Relaxed structures: Pnma CoB(110) on P6/mmm YGa2(10-11)

4 cells of CoB(110) on 4 of YGa2(10-11), with [1-10] along [11-2-3]; the film is strained by +0.3% and −1.6% in the plane and +0.6% along its normal. The learned potential PET-MAD placed the film on the substrate, for up to three pairs of terminations. DFT then relaxed up to 6 Å on each side of the interface, with the rest of the substrate held and the rest of the film rigid, and the same atoms of each slab alone.

The interface (64 B, 64 Co, 40 Ga and 20 Y atoms), relaxed in r2SCAN+rVV10:
188
Lattice="-2.0819 5.4681 0 -14.5733 -5.4681 0 0 0 35.84" pbc="T T F"
Ga -12.502 -2.125 6.596
Ga -8.338 -2.125 6.596
Ga -6.256 3.343 6.596
Ga -2.092 3.343 6.596
Y -14.584 -4.147 6.995
Y -12.502 1.321 6.995
Y -8.338 1.321 6.995
Y -4.175 1.321 6.995
Ga -14.583 -0.989 7.246
Ga -10.419 -0.989 7.246
Ga -6.255 -0.989 7.246
Ga -4.174 4.479 7.246
Ga -14.578 0.596 9.18
Ga -10.414 0.596 9.18
Ga -6.25 0.596 9.18
Ga -2.086 0.596 9.18
Y -12.492 -1.661 9.682
Y -8.328 -1.661 9.682
Y -6.246 3.807 9.682
Y -2.082 3.807 9.682
Ga -14.578 -4.027 10.107
Ga -12.496 1.442 10.107
Ga -8.332 1.442 10.107
Ga -4.168 1.442 10.107
Ga -14.573 -2.418 11.896
Ga -10.409 -2.418 11.896
Ga -8.328 3.05 11.896
Ga -4.164 3.05 11.896
Y -14.573 0.712 12.348
Y -10.409 0.712 12.348
Y -6.246 0.712 12.348
Y -2.082 0.712 12.348
Ga -12.491 -1.626 12.8
Ga -8.328 -1.626 12.8
Ga -6.246 3.843 12.8
Ga -2.082 3.843 12.8
Ga -4.168 0.07 14.523
Ga -14.578 -5.432 14.575
Ga -12.497 -0.064 14.615
Ga -8.31 0.007 14.568
Y -6.299 -2.345 14.989
Y -4.156 3.057 14.969
Y -14.602 -2.362 15.111
Y -10.389 -2.361 15.132
Ga -10.388 0.813 15.417
Ga -12.456 -4.582 15.481
Ga -6.241 0.744 15.572
Ga -2.138 0.772 15.663
Ga -6.325 2.594 17.142
Ga -8.241 -3.053 17.26
Y -14.531 -5.249 17.599
Ga -2.159 2.55 17.57
Ga -12.313 -3.37 17.746
Y -12.188 -0.085 17.665
Ga -4.313 3.82 17.678
Y -8.326 0.304 17.825
Ga -6.287 -1.755 17.969
Ga -14.48 -1.978 18.122
Y -4.286 0.383 18.157
Ga -10.193 -2.223 18.393
Co -14.323 0.13 19.497
Co -10.633 1.435 19.541
Co -6.872 2.725 19.539
Co -3.221 4.101 19.67
B -12.697 1.357 19.846
B -8.979 2.547 19.779
B -5.282 3.99 19.846
B -9.989 -0.445 19.906
B -2.615 2.181 19.876
B -16.307 -0.091 20.01
B -6.299 0.938 20.021
B -13.551 -1.731 20.081
Co -15.564 -1.945 20.392
Co -6.585 -0.994 20.491
Co -11.988 -0.522 20.453
Co -8.323 0.794 20.493
Co -4.643 2.159 20.453
Co -13.857 -3.689 20.728
Co -2.918 0.367 20.73
Co -10.255 -2.298 20.779
B -8.65 -1.094 20.999
B -4.992 0.26 21.03
B -1.336 1.625 21.026
B -12.281 -2.435 21.09
B -11.602 1.301 21.323
B -7.953 2.662 21.304
B -15.207 -0.093 21.362
B -4.304 4.003 21.356
Co -7.888 -2.889 21.643
Co -11.557 -4.284 21.683
Co -4.274 -1.56 21.656
Co -0.619 -0.189 21.75
Co -2.797 2.756 22.048
Co -13.746 -1.343 22.114
Co -10.113 0.027 22.069
Co -6.446 1.387 22.066
B -15.769 -1.447 22.469
B -12.14 -0.054 22.473
B -8.499 1.316 22.472
B -4.849 2.659 22.466
B -13.02 -3.22 22.61
B -9.363 -1.828 22.607
B -5.733 -0.488 22.568
B -2.09 0.902 22.618
Co -7.77 -0.578 22.933
Co -15.073 -3.318 22.986
Co -11.426 -1.949 22.997
Co -4.139 0.78 22.973
Co -15.396 0.356 23.395
Co -11.75 1.742 23.371
Co -8.116 3.098 23.371
Co -4.482 4.46 23.384
B -8.073 -2.473 23.747
B -4.443 -1.119 23.748
B -11.722 -3.852 23.761
B -0.794 0.253 23.772
B -11.048 -0.165 23.935
B -7.406 1.194 23.933
B -3.759 2.563 23.929
B -14.697 -1.539 23.951
Co -13.099 -0.278 24.31
Co -9.455 1.089 24.31
Co -5.812 2.456 24.31
Co -2.169 3.823 24.31
Co -13.173 -2.77 24.692
Co -9.53 -1.403 24.692
Co -5.887 -0.036 24.692
Co -2.243 1.331 24.692
B -15.223 -2.862 25.055
B -11.58 -1.495 25.055
B -7.937 -0.128 25.055
B -4.293 1.239 25.055
B -12.463 -4.648 25.239
B -8.819 -3.281 25.239
B -5.176 -1.914 25.239
B -1.533 -0.547 25.239
Co -14.518 -4.737 25.614
Co -10.875 -3.37 25.614
Co -7.232 -2.003 25.614
Co -3.588 -0.636 25.614
Co -14.861 -1.079 25.991
Co -11.218 0.288 25.991
Co -7.575 1.655 25.991
Co -3.931 3.022 25.991
B -13.267 0.18 26.395
B -9.624 1.547 26.395
B -5.981 2.914 26.395
B -2.337 4.281 26.395
B -14.172 -2.94 26.543
B -10.528 -1.573 26.543
B -6.885 -0.206 26.543
B -3.242 1.161 26.543
Co -12.564 -1.664 26.884
Co -8.92 -0.297 26.884
Co -5.277 1.07 26.884
Co -1.634 2.437 26.884
Co -12.666 -4.228 27.282
Co -9.022 -2.861 27.282
Co -5.379 -1.494 27.282
Co -1.736 -0.127 27.282
B -14.702 -4.312 27.638
B -11.059 -2.945 27.638
B -7.415 -1.578 27.638
B -3.772 -0.211 27.638
B -14.032 -0.535 28.018
B -10.388 0.832 28.018
B -6.745 2.199 28.018
B -3.102 3.566 28.018
Co -16.071 -0.694 28.24
Co -12.428 0.673 28.24
Co -8.784 2.04 28.24
Co -5.141 3.407 28.24
Co -14.341 -2.452 28.522
Co -10.698 -1.085 28.522
Co -7.054 0.282 28.522
Co -3.411 1.649 28.522
B -12.697 -1.234 28.942
B -9.053 0.133 28.942
B -5.41 1.5 28.942
B -1.767 2.867 28.942
B -13.691 -4.276 29.117
B -10.047 -2.909 29.117
B -6.404 -1.542 29.117
B -2.761 -0.175 29.117
Co -12.068 -3.041 29.292
Co -8.425 -1.674 29.292
Co -4.781 -0.307 29.292
Co -1.138 1.06 29.292

The strained slab of Pnma CoB(110) alone (64 B and 64 Co atoms), relaxed in r2SCAN+rVV10:
128
Lattice="-2.0819 5.4681 0 -14.5733 -5.4681 0 0 0 23.04" pbc="T T F"
Co -14.219 0.096 6.677
Co -10.575 1.463 6.677
Co -6.932 2.83 6.677
Co -3.289 4.197 6.676
B -16.245 -0.049 6.894
B -12.602 1.318 6.894
B -8.959 2.685 6.894
B -5.315 4.051 6.894
B -13.593 -1.712 7.066
B -9.95 -0.345 7.066
B -6.306 1.022 7.066
B -2.663 2.389 7.066
Co -15.585 -1.872 7.481
Co -11.941 -0.505 7.481
Co -8.298 0.862 7.481
Co -4.655 2.229 7.481
Co -13.863 -3.626 7.757
Co -10.219 -2.259 7.757
Co -6.576 -0.892 7.756
Co -2.933 0.475 7.756
B -12.265 -2.436 7.983
B -8.622 -1.069 7.982
B -4.979 0.298 7.983
B -1.335 1.666 7.983
B -15.214 -0.019 8.363
B -11.57 1.348 8.363
B -7.927 2.715 8.363
B -4.284 4.082 8.363
Co -11.536 -4.229 8.713
Co -7.892 -2.862 8.713
Co -4.249 -1.495 8.712
Co -0.606 -0.128 8.712
Co -13.737 -1.315 9.123
Co -10.094 0.052 9.123
Co -6.451 1.419 9.123
Co -2.807 2.786 9.123
B -15.773 -1.403 9.476
B -12.129 -0.036 9.476
B -8.486 1.331 9.476
B -4.843 2.698 9.476
B -13.025 -3.174 9.611
B -9.382 -1.806 9.611
B -5.739 -0.44 9.611
B -2.095 0.928 9.611
Co -15.079 -3.275 10.002
Co -11.435 -1.908 10.002
Co -7.792 -0.54 10.002
Co -4.149 0.826 10.002
Co -15.412 0.394 10.399
Co -11.768 1.761 10.399
Co -8.125 3.128 10.399
Co -4.482 4.495 10.399
B -11.735 -3.809 10.775
B -8.092 -2.442 10.775
B -4.449 -1.075 10.775
B -0.805 0.292 10.775
B -14.705 -1.494 10.965
B -11.061 -0.127 10.965
B -7.418 1.24 10.965
B -3.775 2.607 10.965
Co -13.109 -0.234 11.333
Co -9.465 1.133 11.333
Co -5.822 2.5 11.333
Co -2.179 3.867 11.333
Co -13.183 -2.726 11.715
Co -9.54 -1.359 11.715
Co -5.897 0.008 11.715
Co -2.253 1.375 11.715
B -15.233 -2.817 12.078
B -11.59 -1.45 12.078
B -7.947 -0.083 12.078
B -4.303 1.284 12.078
B -12.473 -4.604 12.262
B -8.83 -3.237 12.262
B -5.186 -1.87 12.262
B -1.543 -0.502 12.262
Co -14.528 -4.693 12.637
Co -10.885 -3.326 12.637
Co -7.242 -1.959 12.637
Co -3.599 -0.592 12.637
Co -14.871 -1.034 13.014
Co -11.228 0.333 13.014
Co -7.585 1.7 13.014
Co -3.941 3.067 13.014
B -13.277 0.225 13.418
B -9.634 1.592 13.418
B -5.991 2.959 13.418
B -2.347 4.326 13.418
B -14.182 -2.895 13.566
B -10.538 -1.528 13.566
B -6.895 -0.161 13.566
B -3.252 1.206 13.566
Co -12.574 -1.62 13.907
Co -8.93 -0.253 13.907
Co -5.287 1.115 13.907
Co -1.644 2.482 13.907
Co -12.676 -4.184 14.305
Co -9.033 -2.817 14.305
Co -5.389 -1.45 14.305
Co -1.746 -0.083 14.305
B -14.712 -4.268 14.661
B -11.069 -2.901 14.661
B -7.425 -1.534 14.661
B -3.782 -0.167 14.661
B -14.042 -0.49 15.041
B -10.399 0.877 15.041
B -6.755 2.244 15.041
B -3.112 3.611 15.041
Co -16.081 -0.649 15.263
Co -12.438 0.718 15.263
Co -8.794 2.085 15.263
Co -5.151 3.452 15.263
Co -14.351 -2.407 15.545
Co -10.708 -1.04 15.545
Co -7.064 0.327 15.545
Co -3.421 1.694 15.545
B -12.707 -1.19 15.965
B -9.063 0.177 15.965
B -5.42 1.544 15.965
B -1.777 2.912 15.965
B -13.701 -4.231 16.14
B -10.058 -2.864 16.14
B -6.414 -1.497 16.14
B -2.771 -0.13 16.14
Co -12.078 -2.997 16.315
Co -8.435 -1.63 16.315
Co -4.791 -0.263 16.315
Co -1.148 1.104 16.315

The interface (64 B, 64 Co, 40 Ga and 20 Y atoms), relaxed in r2SCAN+rVV10:
188
Lattice="-2.0819 5.4681 0 -14.5733 -5.4681 0 0 0 35.84" pbc="T T F"
Ga -12.502 -2.125 6.528
Ga -8.338 -2.125 6.528
Ga -6.256 3.343 6.528
Ga -2.092 3.343 6.528
Y -14.584 -4.147 6.927
Y -12.502 1.321 6.927
Y -8.338 1.321 6.927
Y -4.175 1.321 6.927
Ga -14.583 -0.989 7.178
Ga -10.419 -0.989 7.178
Ga -6.255 -0.989 7.178
Ga -4.174 4.479 7.178
Ga -14.578 0.596 9.112
Ga -10.414 0.596 9.112
Ga -6.25 0.596 9.112
Ga -2.086 0.596 9.112
Y -12.492 -1.661 9.614
Y -8.328 -1.661 9.614
Y -6.246 3.807 9.614
Y -2.082 3.807 9.614
Ga -14.578 -4.027 10.039
Ga -12.496 1.442 10.039
Ga -8.332 1.442 10.039
Ga -4.168 1.442 10.039
Ga -14.573 -2.418 11.828
Ga -10.409 -2.418 11.828
Ga -8.328 3.05 11.828
Ga -4.164 3.05 11.828
Y -14.573 0.712 12.28
Y -10.409 0.712 12.28
Y -6.246 0.712 12.28
Y -2.082 0.712 12.28
Ga -12.491 -1.626 12.732
Ga -8.328 -1.626 12.732
Ga -6.246 3.843 12.732
Ga -2.082 3.843 12.732
Ga -12.554 0.093 14.437
Ga -8.282 0.062 14.383
Ga -4.164 0.002 14.533
Ga -0.009 0.022 14.466
Y -14.564 -2.463 14.882
Y -8.298 3.113 15.04
Y -4.233 3.092 15.036
Y -10.434 -2.401 15.088
Ga -10.394 0.738 15.346
Ga -2.071 0.678 15.525
Ga -6.234 0.817 15.469
Ga -14.646 0.642 15.681
Ga -10.251 2.334 17.223
Ga -2.159 2.45 17.176
Y -8.409 -0.147 17.296
Ga -12.556 -2.995 17.449
Y -12.26 0.083 17.527
Ga -6.394 2.251 17.539
Ga -14.691 -1.581 17.566
Y -4.179 -0.045 17.773
Y -14.743 -4.979 18.107
Ga -4.164 3.462 18.055
Ga -10.264 -2.466 18.329
Ga -6.393 -1.928 18.557
B -5.108 1.732 19.322
B -1.435 3.067 19.274
B -12.297 -1.199 19.57
B -8.789 0.349 19.59
Co -6.705 0.467 19.581
Co -3.002 1.836 19.596
Co -13.892 -2.292 19.655
Co -10.256 1.703 19.737
Co -10.329 -0.779 19.845
Co -13.873 0.222 19.947
Co -6.564 2.932 20.044
Co -2.941 4.296 20.079
B -15.477 -1.028 20.281
B -11.874 0.388 20.256
B -8.188 1.739 20.358
B -4.524 3.062 20.37
B -12.485 -3.445 20.504
B -8.832 -2.021 20.55
B -5.195 -0.67 20.466
B -1.567 0.667 20.489
Co -10.435 -3.278 20.836
Co -14.081 -4.676 20.924
Co -6.823 -1.921 20.922
Co -3.167 -0.557 20.905
Co -4.9 1.219 21.271
Co -1.238 2.581 21.273
Co -12.176 -1.541 21.418
Co -8.503 -0.144 21.411
B -2.836 1.329 21.635
B -13.775 -2.803 21.686
B -10.127 -1.432 21.742
B -6.467 -0.032 21.665
B -12.903 0.398 21.806
B -9.255 1.768 21.851
B -5.598 3.127 21.867
B -1.941 4.467 21.861
Co -14.502 -0.905 22.22
Co -10.849 0.501 22.161
Co -7.208 1.851 22.249
Co -3.572 3.197 22.25
Co -12.279 -3.873 22.613
Co -8.654 -2.505 22.63
Co -5.017 -1.127 22.605
Co -1.368 0.233 22.599
B -13.904 -5.139 22.991
B -10.259 -3.763 22.972
B -6.617 -2.385 23
B -2.983 -1.017 22.984
B -13.05 -2.003 23.195
B -9.398 -0.614 23.192
B -5.737 0.758 23.159
B -2.098 2.114 23.15
Co -14.627 -3.252 23.532
Co -3.691 0.861 23.524
Co -10.977 -1.875 23.569
Co -7.321 -0.504 23.556
Co -12.719 -0.081 23.905
Co -9.083 1.289 23.918
Co -5.437 2.663 23.931
Co -1.793 4.02 23.932
B -14.311 -1.329 24.311
B -10.668 0.038 24.311
B -7.024 1.405 24.311
B -3.381 2.772 24.311
B -11.348 -3.651 24.485
B -7.704 -2.284 24.485
B -4.061 -0.917 24.485
B -0.418 0.45 24.485
Co -15.03 0.531 24.866
Co -11.387 1.898 24.866
Co -7.743 3.265 24.866
Co -4.1 4.632 24.866
Co -12.863 -2.425 25.216
Co -9.22 -1.058 25.216
Co -5.577 0.309 25.216
Co -1.933 1.676 25.216
B -14.476 -3.692 25.608
B -10.833 -2.325 25.608
B -7.189 -0.958 25.608
B -3.546 0.409 25.608
B -13.562 -0.575 25.811
B -9.919 0.792 25.811
B -6.275 2.159 25.811
B -2.632 3.526 25.811
Co -15.163 -1.839 26.173
Co -11.52 -0.472 26.173
Co -7.877 0.895 26.173
Co -4.233 2.262 26.173
Co -11.197 -4.109 26.502
Co -7.554 -2.742 26.502
Co -3.91 -1.375 26.502
Co -0.267 -0.008 26.502
B -14.833 0.09 26.902
B -11.19 1.457 26.902
B -7.547 2.824 26.902
B -3.904 4.191 26.902
B -11.897 -2.245 27.138
B -8.254 -0.878 27.138
B -4.61 0.488 27.138
B -0.967 1.856 27.138
Co -13.506 -3.508 27.43
Co -9.863 -2.141 27.43
Co -6.22 -0.774 27.43
Co -2.576 0.593 27.43
Co -13.378 -1.032 27.841
Co -9.735 0.335 27.841
Co -6.092 1.702 27.841
Co -2.448 3.069 27.841
B -14.987 -2.275 28.292
B -11.343 -0.908 28.292
B -7.7 0.459 28.292
B -4.057 1.826 28.292
B -14.037 0.752 28.514
B -10.393 2.119 28.514
B -6.75 3.486 28.514
B -3.107 4.853 28.514
Co -15.661 -0.417 28.602
Co -12.018 0.95 28.602
Co -8.374 2.317 28.602
Co -4.731 3.684 28.602
Co -11.668 -2.825 29.031
Co -8.024 -1.458 29.031
Co -4.381 -0.091 29.031
Co -0.738 1.276 29.031
B -13.344 -4.036 29.36
B -9.7 -2.669 29.36
B -6.057 -1.302 29.36
B -2.414 0.065 29.36

The strained slab of Pnma CoB(110) alone (64 B and 64 Co atoms), relaxed in r2SCAN+rVV10:
128
Lattice="-2.0819 5.4681 0 -14.5733 -5.4681 0 0 0 23.04" pbc="T T F"
B -12.399 -1.044 6.512
B -8.755 0.323 6.512
B -5.112 1.69 6.512
B -1.469 3.057 6.512
Co -13.977 -2.253 6.817
Co -10.333 -0.886 6.817
Co -6.69 0.481 6.817
Co -3.047 1.848 6.817
Co -13.806 0.154 7.268
Co -10.163 1.521 7.268
Co -6.52 2.888 7.268
Co -2.876 4.255 7.268
B -15.451 -1.009 7.378
B -11.808 0.358 7.378
B -8.164 1.725 7.378
B -4.521 3.092 7.378
B -12.479 -3.481 7.65
B -8.836 -2.113 7.65
B -5.192 -0.746 7.65
B -1.549 0.621 7.65
Co -14.094 -4.706 8.06
Co -10.45 -3.339 8.06
Co -6.807 -1.972 8.06
Co -3.164 -0.605 8.06
Co -12.201 -1.552 8.417
Co -8.558 -0.185 8.417
Co -4.915 1.182 8.417
Co -1.271 2.549 8.417
B -13.789 -2.808 8.757
B -10.146 -1.441 8.757
B -6.503 -0.074 8.757
B -2.859 1.293 8.757
B -12.875 0.339 9.002
B -9.232 1.706 9.002
B -5.588 3.073 9.002
B -1.945 4.44 9.002
Co -14.512 -0.956 9.382
Co -10.868 0.411 9.382
Co -7.225 1.778 9.382
Co -3.582 3.145 9.382
Co -12.312 -3.894 9.724
Co -8.668 -2.527 9.724
Co -5.025 -1.16 9.724
Co -1.382 0.208 9.724
B -13.916 -5.157 10.113
B -10.273 -3.79 10.113
B -6.63 -2.423 10.113
B -2.987 -1.056 10.113
B -13.033 -2.03 10.294
B -9.39 -0.663 10.294
B -5.747 0.705 10.294
B -2.103 2.072 10.294
Co -14.62 -3.285 10.659
Co -10.977 -1.918 10.659
Co -7.334 -0.551 10.659
Co -3.69 0.816 10.659
Co -12.726 -0.112 11.053
Co -9.083 1.255 11.053
Co -5.439 2.622 11.053
Co -1.796 3.989 11.053
B -14.313 -1.37 11.435
B -10.67 -0.003 11.435
B -7.027 1.364 11.435
B -3.383 2.731 11.435
B -11.35 -3.692 11.609
B -7.707 -2.325 11.609
B -4.063 -0.958 11.609
B -0.42 0.409 11.609
Co -15.032 0.49 11.991
Co -11.389 1.857 11.991
Co -7.746 3.224 11.991
Co -4.102 4.591 11.991
Co -12.866 -2.466 12.34
Co -9.222 -1.099 12.34
Co -5.579 0.269 12.34
Co -1.936 1.636 12.34
B -14.478 -3.733 12.732
B -10.835 -2.366 12.732
B -7.192 -0.999 12.732
B -3.548 0.368 12.732
B -13.564 -0.616 12.935
B -9.921 0.751 12.935
B -6.277 2.118 12.935
B -2.634 3.485 12.935
Co -15.165 -1.88 13.298
Co -11.522 -0.513 13.298
Co -7.879 0.855 13.298
Co -4.235 2.221 13.298
Co -11.199 -4.15 13.626
Co -7.556 -2.783 13.626
Co -3.912 -1.416 13.626
Co -0.269 -0.049 13.626
B -14.836 0.049 14.027
B -11.192 1.416 14.027
B -7.549 2.783 14.027
B -3.906 4.15 14.027
B -11.899 -2.286 14.263
B -8.256 -0.919 14.263
B -4.612 0.448 14.263
B -0.969 1.815 14.263
Co -13.508 -3.549 14.555
Co -9.865 -2.182 14.555
Co -6.222 -0.815 14.555
Co -2.578 0.552 14.555
Co -13.38 -1.073 14.966
Co -9.737 0.294 14.966
Co -6.094 1.661 14.966
Co -2.45 3.028 14.966
B -14.989 -2.316 15.416
B -11.345 -0.949 15.416
B -7.702 0.418 15.416
B -4.059 1.785 15.416
B -14.039 0.711 15.638
B -10.396 2.078 15.638
B -6.752 3.445 15.638
B -3.109 4.812 15.638
Co -15.663 -0.458 15.727
Co -12.02 0.909 15.727
Co -8.377 2.276 15.727
Co -4.733 3.643 15.727
Co -11.67 -2.866 16.155
Co -8.027 -1.498 16.155
Co -4.383 -0.131 16.155
Co -0.74 1.236 16.155
B -13.346 -4.077 16.484
B -9.703 -2.71 16.484
B -6.059 -1.343 16.484
B -2.416 0.024 16.484
